Relaxed structures from a DFT study of Mg on Ga's site at the perfect screw dislocation in GaAs (F-43m)

They can include metastable forms and reference structures, such as a clean host or a free molecule. Learned potentials proposed many of the starting structures, and made any amorphous part.

The defect in the dipole's cell (As288Ga287Mg, charge +1), relaxed in r2SCAN:
576
Lattice="21.2493 -19.6576 2.0034 20.655 19.6576 -2.0062 0 0 16.0337" pbc="T T T"
Ga 30.106 10.239 -0.983
As 27.775 9.472 -0.758
Ga 13.838 6.885 -0.667
As 13.843 9.339 -0.739
As 25.457 6.2 -0.562
Ga 16.154 10.179 -0.593
Ga 23.121 10.266 -0.567
As 16.151 12.636 -0.561
Ga 25.43 13.56 -0.599
As 18.508 6.126 -0.496
Ga 20.816 6.97 -0.481
As 20.808 9.424 -0.527
As 23.114 12.722 -0.51
Ga 18.461 13.477 -0.475
Ga 18.535 3.674 -0.347
As 18.438 15.931 -0.332
Ga 20.739 16.785 -0.302
Ga 16.426 0.381 -0.032
Ga 23.209 0.443 -0.017
Ga 40.732 0.403 0.022
As 20.665 19.234 -0.038
As 27.908 -0.36 0.095
Ga 5.793 0.482 0.111
As 25.689 -3.675 0.418
Ga 14.122 -2.954 0.388
As 5.69 2.921 0.386
Ga 35.98 3.612 0.4
Ga 27.976 -2.782 0.484
As 33.66 2.742 0.528
Ga 8.005 3.693 0.625
As 11.854 -3.882 0.695
As 8.009 6.159 0.742
Ga 11.812 -6.296 0.769
As 30.397 -6.949 0.861
Ga 31.287 6.946 0.873
As 10.334 9.397 0.996
As 31.288 9.404 0.968
As 9.46 -6.966 1.113
Ga 10.329 6.935 1.073
Ga 32.702 -6.137 1.198
Ga 28.92 3.734 1.17
As 28.954 6.185 1.185
Ga 12.663 10.173 1.213
As 32.678 -3.639 1.278
As 12.728 2.782 1.339
Ga 26.612 10.286 1.286
As 15.018 6.088 1.382
As 17.323 9.379 1.428
As 24.293 9.46 1.421
As 26.615 12.745 1.359
Ga 14.977 13.453 1.426
Ga 7.043 -2.767 1.524
Ga 15.03 3.631 1.532
As 21.984 6.161 1.533
Ga 17.329 6.923 1.483
Ga 24.292 7.006 1.454
Ga 19.634 10.219 1.477
As 19.625 12.674 1.523
Ga 21.934 13.517 1.518
As 4.742 -3.639 1.579
Ga 35.015 -2.914 1.578
As 26.627 2.929 1.58
As 10.715 -0.569 1.665
As 19.705 2.851 1.696
Ga 22.002 3.708 1.679
As 21.901 15.969 1.673
As 34.844 -0.465 1.873
Ga 12.948 0.368 1.927
Ga 26.612 0.492 1.912
As 17.496 -0.455 2.041
As 24.361 -0.398 2.029
Ga 2.288 0.439 1.999
Ga 19.782 0.405 1.996
Ga 37.193 0.378 1.991
As 6.963 -0.333 2.093
As 20.01 -16.805 2.283
Ga 22.314 -15.953 2.304
As 22.196 -3.693 2.312
Ga 17.568 -2.906 2.288
As 22.285 -13.5 2.444
As 15.267 -3.754 2.41
Ga 24.498 -2.846 2.355
As 37.162 2.819 2.362
Ga 4.537 3.729 2.408
Ga 17.628 -12.742 2.483
Ga 24.597 -12.665 2.522
As 17.619 -10.284 2.539
Ga 19.933 -9.445 2.496
As 19.92 -6.988 2.451
Ga 15.278 -6.207 2.541
Ga 22.23 -6.148 2.461
As 15.309 -13.582 2.57
As 24.591 -10.207 2.556
As 26.905 -6.912 2.628
As 29.23 -3.625 2.644
Ga 10.613 -2.915 2.614
Ga 12.964 -9.479 2.75
Ga 26.905 -9.369 2.694
As 9.177 3.011 2.727
Ga 32.521 3.614 2.683
As 12.966 -7.03 2.77
Ga 29.234 -6.104 2.809
As 32.471 6.082 2.804
Ga 30.111 10.243 3.024
Ga 9.079 0.606 3.071
As 11.522 6.106 3.145
As 33.915 -7.029 3.193
Ga 8.289 -6.099 3.183
As 30.135 2.998 3.175
Ga 11.525 3.638 3.238
Ga 27.784 6.989 3.234
As 27.786 9.449 3.25
Ga 13.84 6.914 3.341
As 13.832 9.375 3.267
As 8.315 -3.63 3.359
Ga 31.526 -2.959 3.364
Ga 16.15 10.19 3.413
Ga 23.116 10.258 3.44
As 16.144 12.648 3.442
Ga 25.425 13.551 3.402
As 18.501 6.114 3.512
As 25.463 6.194 3.451
Ga 20.81 6.961 3.527
As 20.804 9.416 3.48
As 23.111 12.712 3.496
Ga 18.455 13.486 3.532
As 36.216 -3.747 3.555
Ga 3.547 -2.833 3.642
As 16.218 2.808 3.597
Ga 25.468 3.747 3.589
Ga 38.521 -2.901 3.686
As 23.174 2.89 3.704
Ga 18.525 3.659 3.664
As 18.429 15.941 3.674
Ga 20.731 16.793 3.709
Ga 29.828 0.734 3.834
As 38.449 -0.449 3.926
As 3.392 -0.394 3.984
As 20.955 -0.426 4.02
As 27.743 -0.397 4.024
Ga 16.265 0.371 3.985
Ga 23.226 0.443 3.997
Ga 33.909 0.403 4.05
Ga 40.748 0.405 3.988
As 20.644 19.242 3.977
As 13.938 -0.484 4.079
Ga 5.659 0.438 4.072
As 23.483 -16.771 4.284
Ga 18.826 -15.998 4.315
As 18.733 -3.729 4.307
Ga 21.031 -2.876 4.285
Ga 18.758 -6.184 4.449
As 25.679 -3.655 4.432
Ga 14.078 -2.928 4.396
As 5.712 2.906 4.395
Ga 36.001 3.642 4.435
As 18.8 -13.542 4.466
As 25.762 -13.476 4.533
Ga 21.114 -12.7 4.456
As 21.102 -10.243 4.502
Ga 23.417 -9.407 4.544
As 16.449 -7.025 4.53
As 23.403 -6.949 4.492
Ga 27.999 -2.852 4.548
As 31.705 -0.613 4.48
Ga 14.145 -12.77 4.622
Ga 16.454 -9.48 4.56
Ga 25.717 -6.117 4.589
As 33.688 2.802 4.619
Ga 28.076 -12.66 4.708
As 14.141 -10.318 4.702
As 28.075 -10.207 4.719
As 11.744 -3.665 4.681
Ga 7.999 3.83 4.686
Ga 11.758 -6.149 4.77
As 7.988 6.251 4.766
Ga 30.401 -9.433 4.95
As 30.408 -6.975 4.872
Ga 31.293 6.93 4.882
As 10.338 9.408 5.007
As 31.287 9.392 4.969
As 9.45 -6.951 5.129
Ga 10.333 6.949 5.08
Ga 32.763 -6.313 5.198
As 28.963 6.166 5.212
As 32.807 -3.89 5.277
Ga 28.928 3.715 5.338
Ga 12.667 10.169 5.254
Ga 26.604 10.282 5.281
As 12.721 2.732 5.377
As 15.011 6.071 5.384
As 17.32 9.377 5.431
As 24.289 9.454 5.428
As 26.6 12.735 5.364
Ga 14.985 13.442 5.448
Ga 7.062 -2.811 5.498
Ga 15.027 3.607 5.546
As 21.983 6.159 5.541
Ga 17.323 6.918 5.49
Ga 24.29 7.001 5.464
Ga 19.633 10.22 5.482
As 19.627 12.677 5.525
Ga 21.939 13.523 5.522
As 4.747 -3.654 5.579
Ga 35.082 -2.954 5.581
As 26.622 2.918 5.612
Ga 9.043 0.553 5.676
As 19.708 2.851 5.702
Ga 22.007 3.706 5.689
As 21.912 15.978 5.674
As 35.149 -0.5 5.914
As 17.505 -0.461 5.989
As 6.834 -0.391 6.024
As 24.371 -0.397 6.048
Ga 2.284 0.441 6.039
Ga 19.787 0.403 5.976
Ga 37.396 0.383 6.002
Ga 26.633 0.487 6.01
Ga 12.85 0.327 6.14
As 20.006 -16.807 6.283
Ga 22.311 -15.96 6.304
As 22.197 -3.69 6.328
Ga 17.561 -2.909 6.284
As 22.286 -13.505 6.449
As 15.262 -3.762 6.391
Ga 24.498 -2.842 6.383
As 37.202 2.815 6.37
Ga 4.533 3.728 6.388
Ga 17.633 -12.731 6.495
Ga 24.598 -12.668 6.531
Ga 19.935 -9.44 6.507
As 19.922 -6.985 6.465
Ga 15.276 -6.216 6.536
Ga 22.232 -6.146 6.474
As 15.317 -13.563 6.597
As 17.621 -10.276 6.554
As 24.586 -10.213 6.564
As 26.895 -6.94 6.631
Ga 12.96 -9.485 6.723
Ga 26.905 -9.398 6.696
As 12.958 -7.031 6.716
As 29.226 -3.682 6.659
As 9.172 2.865 6.659
Ga 29.219 -6.145 6.813
Ga 10.61 -3.017 6.826
Ga 32.44 3.647 6.761
As 32.463 6.108 6.833
As 31.695 -0.65 7.013
Ga 30.106 10.233 7.029
As 10.697 -0.592 7.087
As 11.507 6.097 7.148
Ga 8.267 -6.109 7.2
Ga 31.578 -3.081 7.193
Ga 11.479 3.635 7.213
Ga 27.768 7.018 7.237
As 27.775 9.464 7.246
As 33.92 -7.037 7.263
As 30.128 2.855 7.296
Ga 13.839 6.882 7.347
As 13.844 9.334 7.274
As 8.272 -3.653 7.398
Ga 16.154 10.176 7.423
Ga 23.118 10.267 7.446
Ga 25.426 13.566 7.409
As 18.506 6.127 7.519
As 25.46 6.19 7.46
Ga 20.813 6.971 7.534
As 20.805 9.425 7.488
As 16.154 12.632 7.455
As 23.111 12.723 7.505
Ga 18.463 13.476 7.541
As 36.226 -3.761 7.591
Ga 3.561 -2.82 7.641
As 16.24 2.816 7.611
Ga 25.47 3.741 7.628
Ga 38.527 -2.908 7.708
As 23.172 2.89 7.719
Ga 18.535 3.675 7.67
As 18.443 15.93 7.685
Ga 20.743 16.787 7.714
Ga 33.858 0.338 7.86
As 38.478 -0.46 7.993
As 3.488 -0.379 7.996
As 20.932 -0.419 8.034
Ga 16.426 0.381 7.983
Ga 23.221 0.444 8.016
Ga 40.754 0.406 8.025
As 20.67 19.235 7.977
As 14.186 -0.505 8.064
As 27.781 -0.396 8.056
Ga 5.792 0.483 8.126
As 23.476 -16.767 8.293
Ga 18.847 -15.985 8.326
As 18.722 -3.72 8.314
Ga 21.023 -2.869 8.295
Ga 29.993 0.554 8.321
As 25.694 -3.665 8.441
Ga 14.121 -2.955 8.404
As 5.689 2.921 8.402
Ga 35.995 3.616 8.429
As 18.811 -13.535 8.473
As 25.765 -13.475 8.543
Ga 21.121 -12.696 8.462
As 21.107 -10.242 8.509
As 16.439 -7.014 8.541
As 23.407 -6.951 8.5
Ga 18.75 -6.176 8.458
Ga 28.005 -2.827 8.55
Ga 14.137 -12.744 8.641
Ga 16.448 -9.47 8.572
Ga 23.42 -9.406 8.554
Ga 25.721 -6.121 8.596
As 33.684 2.74 8.594
Ga 8.005 3.691 8.642
As 14.125 -10.283 8.713
As 28.075 -10.189 8.745
As 11.853 -3.883 8.71
Ga 28.072 -12.639 8.752
Ga 11.811 -6.298 8.785
As 8.009 6.156 8.759
As 30.406 -6.96 8.883
Ga 31.289 6.968 8.902
Ga 30.408 -9.426 8.965
As 10.335 9.391 9.015
As 31.292 9.421 8.985
As 9.459 -6.97 9.126
Ga 10.329 6.93 9.091
Ga 32.727 -6.196 9.221
As 28.946 6.254 9.211
Ga 12.67 10.151 9.235
As 32.736 -3.721 9.303
Ga 28.962 3.831 9.29
Ga 26.604 10.303 9.284
As 12.727 2.783 9.356
As 15.016 6.09 9.4
As 17.321 9.381 9.447
As 24.291 9.462 9.434
As 26.612 12.757 9.364
Ga 14.984 13.441 9.447
Ga 7.041 -2.765 9.539
Ga 15.029 3.633 9.547
As 21.981 6.164 9.548
Ga 17.328 6.925 9.5
Ga 24.29 7.007 9.47
Ga 19.633 10.221 9.494
As 19.623 12.675 9.542
Ga 21.933 13.519 9.535
As 4.738 -3.634 9.592
Ga 35.058 -2.937 9.591
As 26.672 2.931 9.623
As 10.714 -0.568 9.679
As 19.705 2.854 9.713
Ga 22.002 3.711 9.699
As 21.899 15.971 9.693
As 34.963 -0.486 9.888
Ga 12.947 0.369 9.942
Ga 2.291 0.44 10.015
Ga 19.779 0.408 10.014
Ga 37.274 0.38 9.997
Ga 26.657 0.485 10.022
As 17.493 -0.453 10.057
As 24.389 -0.388 10.065
As 6.959 -0.332 10.11
As 20.017 -16.803 10.296
Ga 22.319 -15.95 10.318
As 22.204 -3.687 10.33
Ga 17.567 -2.904 10.305
As 15.268 -3.751 10.426
Ga 24.508 -2.837 10.386
As 37.188 2.819 10.38
Ga 4.537 3.729 10.424
As 22.288 -13.497 10.459
Ga 17.633 -12.738 10.501
Ga 24.598 -12.663 10.538
Ga 19.936 -9.441 10.512
As 19.924 -6.985 10.468
Ga 22.234 -6.143 10.479
As 15.315 -13.579 10.594
As 17.622 -10.281 10.557
As 24.593 -10.205 10.573
As 26.909 -6.91 10.643
Ga 15.279 -6.203 10.557
Ga 10.613 -2.913 10.629
Ga 26.906 -9.367 10.71
As 29.265 -3.626 10.671
As 9.176 3.011 10.744
Ga 32.489 3.659 10.728
Ga 12.969 -9.471 10.767
As 12.969 -7.024 10.786
Ga 29.237 -6.103 10.825
As 32.484 6.12 10.83
Ga 30.121 0.617 10.904
Ga 30.111 10.264 11.039
Ga 9.077 0.606 11.087
As 33.928 -7.059 11.222
Ga 8.288 -6.095 11.194
As 11.522 6.104 11.164
Ga 27.753 7.067 11.236
Ga 31.599 -2.977 11.337
As 30.143 3.036 11.255
Ga 11.524 3.637 11.256
As 13.832 9.372 11.295
As 27.773 9.506 11.256
As 8.315 -3.627 11.373
Ga 13.841 6.912 11.363
Ga 16.15 10.189 11.434
Ga 25.426 13.551 11.418
As 18.5 6.116 11.529
As 25.46 6.2 11.466
Ga 20.809 6.964 11.544
As 20.805 9.418 11.497
Ga 23.117 10.261 11.455
As 16.143 12.646 11.469
As 23.111 12.714 11.512
As 36.23 -3.761 11.582
As 16.215 2.811 11.613
Ga 25.479 3.744 11.611
Ga 18.454 13.485 11.554
Ga 38.53 -2.906 11.707
Ga 3.545 -2.832 11.66
As 23.177 2.9 11.721
Ga 18.522 3.662 11.678
As 18.425 15.94 11.702
Ga 20.727 16.793 11.731
As 38.474 -0.454 11.955
As 3.388 -0.394 12.004
As 20.952 -0.422 12.035
Ga 16.261 0.374 12
Ga 33.997 0.387 12.013
Ga 40.763 0.405 12.011
Ga 23.219 0.454 12.006
As 20.639 19.241 12.008
As 13.935 -0.481 12.095
As 27.992 -0.295 12.082
Ga 5.656 0.439 12.091
As 31.809 -0.636 12.207
As 23.484 -16.77 12.3
Ga 18.842 -15.991 12.331
As 18.736 -3.725 12.322
Ga 21.034 -2.873 12.299
As 25.715 -3.631 12.444
Ga 14.079 -2.924 12.412
As 5.711 2.906 12.413
Ga 36.011 3.647 12.446
As 18.809 -13.537 12.482
As 25.762 -13.476 12.549
Ga 21.121 -12.693 12.472
As 21.108 -10.237 12.518
As 16.454 -7.017 12.547
As 23.415 -6.938 12.507
Ga 18.762 -6.179 12.465
Ga 28.029 -2.77 12.544
Ga 14.156 -12.751 12.644
Ga 16.462 -9.47 12.578
Ga 23.423 -9.398 12.56
Ga 25.73 -6.096 12.603
As 33.711 2.795 12.609
Ga 28.075 -12.661 12.724
As 14.149 -10.302 12.72
As 28.074 -10.208 12.735
As 11.745 -3.657 12.696
Ga 7.999 3.83 12.703
Ga 11.76 -6.139 12.785
As 7.988 6.252 12.783
As 30.406 -6.977 12.888
Ga 31.291 6.973 12.894
Ga 30.399 -9.433 12.966
As 10.336 9.41 13.024
As 31.292 9.426 12.984
As 9.451 -6.935 13.143
Ga 10.333 6.951 13.098
Ga 32.764 -6.329 13.216
As 28.935 6.287 13.195
As 32.812 -3.919 13.282
Ga 28.939 3.874 13.313
Ga 12.663 10.178 13.28
Ga 26.601 10.293 13.308
As 12.72 2.733 13.395
As 15.012 6.071 13.406
As 24.287 9.46 13.444
As 26.6 12.743 13.386
Ga 7.062 -2.81 13.514
Ga 17.324 6.918 13.509
Ga 24.288 7.008 13.476
As 17.322 9.377 13.451
Ga 19.635 10.22 13.501
As 19.629 12.676 13.545
Ga 14.976 13.449 13.47
Ga 21.941 13.522 13.541
As 4.747 -3.654 13.596
Ga 35.072 -2.961 13.594
As 26.652 2.924 13.624
Ga 15.027 3.608 13.565
As 21.982 6.162 13.557
Ga 9.043 0.553 13.693
As 19.703 2.854 13.716
Ga 21.999 3.71 13.7
As 21.913 15.977 13.693
As 35.161 -0.507 13.927
As 17.5 -0.459 14.003
As 6.834 -0.39 14.041
As 24.36 -0.405 14.044
Ga 19.779 0.406 13.986
Ga 37.399 0.379 14.024
Ga 2.28 0.439 14.064
Ga 26.615 0.458 14.069
Ga 12.85 0.328 14.158
As 20.014 -16.806 14.302
Ga 22.315 -15.958 14.323
As 22.201 -3.689 14.34
Ga 17.562 -2.906 14.299
As 15.264 -3.756 14.407
Ga 24.506 -2.851 14.392
Mg 29.508 0.649 14.394
As 37.205 2.814 14.384
Ga 4.533 3.728 14.407
As 22.289 -13.504 14.467
Ga 17.641 -12.726 14.51
Ga 24.599 -12.666 14.548
Ga 19.94 -9.436 14.523
As 19.926 -6.982 14.48
Ga 22.236 -6.144 14.488
As 15.328 -13.556 14.611
As 17.627 -10.271 14.57
As 24.587 -10.212 14.58
As 26.895 -6.938 14.644
Ga 15.28 -6.208 14.552
Ga 12.967 -9.466 14.738
Ga 26.905 -9.395 14.711
As 12.962 -7.016 14.732
As 29.219 -3.671 14.656
As 31.657 -0.614 14.726
As 9.171 2.866 14.676
Ga 32.458 3.696 14.713
Ga 29.213 -6.13 14.822
Ga 10.611 -3.014 14.844
As 32.482 6.145 14.831
Ga 31.563 -3.013 15.137
As 10.697 -0.59 15.107
Ga 8.268 -6.104 15.22
As 30.147 2.978 15.173
Ga 11.479 3.637 15.231
As 11.507 6.099 15.166
As 33.91 -7.026 15.293
Ga 27.768 7.028 15.266
As 8.273 -3.649 15.416
As 36.204 -3.753 15.619
As 16.24 2.815 15.629
Ga 25.456 3.751 15.603
Ga 38.507 -2.906 15.732
Ga 3.563 -2.825 15.662
As 23.164 2.891 15.726
Ga 33.767 0.332 15.805
As 38.448 -0.459 16.033
As 3.489 -0.381 16.017
As 20.923 -0.42 16.041
As 14.187 -0.505 16.082
As 23.476 -16.768 16.313
Ga 18.847 -15.985 16.343
As 18.723 -3.718 16.329
Ga 21.024 -2.869 16.306
As 18.812 -13.535 16.49
Ga 21.122 -12.697 16.479
As 21.107 -10.243 16.526
As 23.405 -6.954 16.517
Ga 18.754 -6.173 16.473
As 25.765 -13.474 16.561
Ga 14.149 -12.72 16.649
Ga 16.455 -9.461 16.587
Ga 23.419 -9.408 16.57
As 16.443 -7.007 16.557
Ga 25.719 -6.127 16.61
As 14.133 -10.265 16.726
Ga 28.072 -12.636 16.769
As 28.075 -10.186 16.761
Ga 30.407 -9.417 16.98
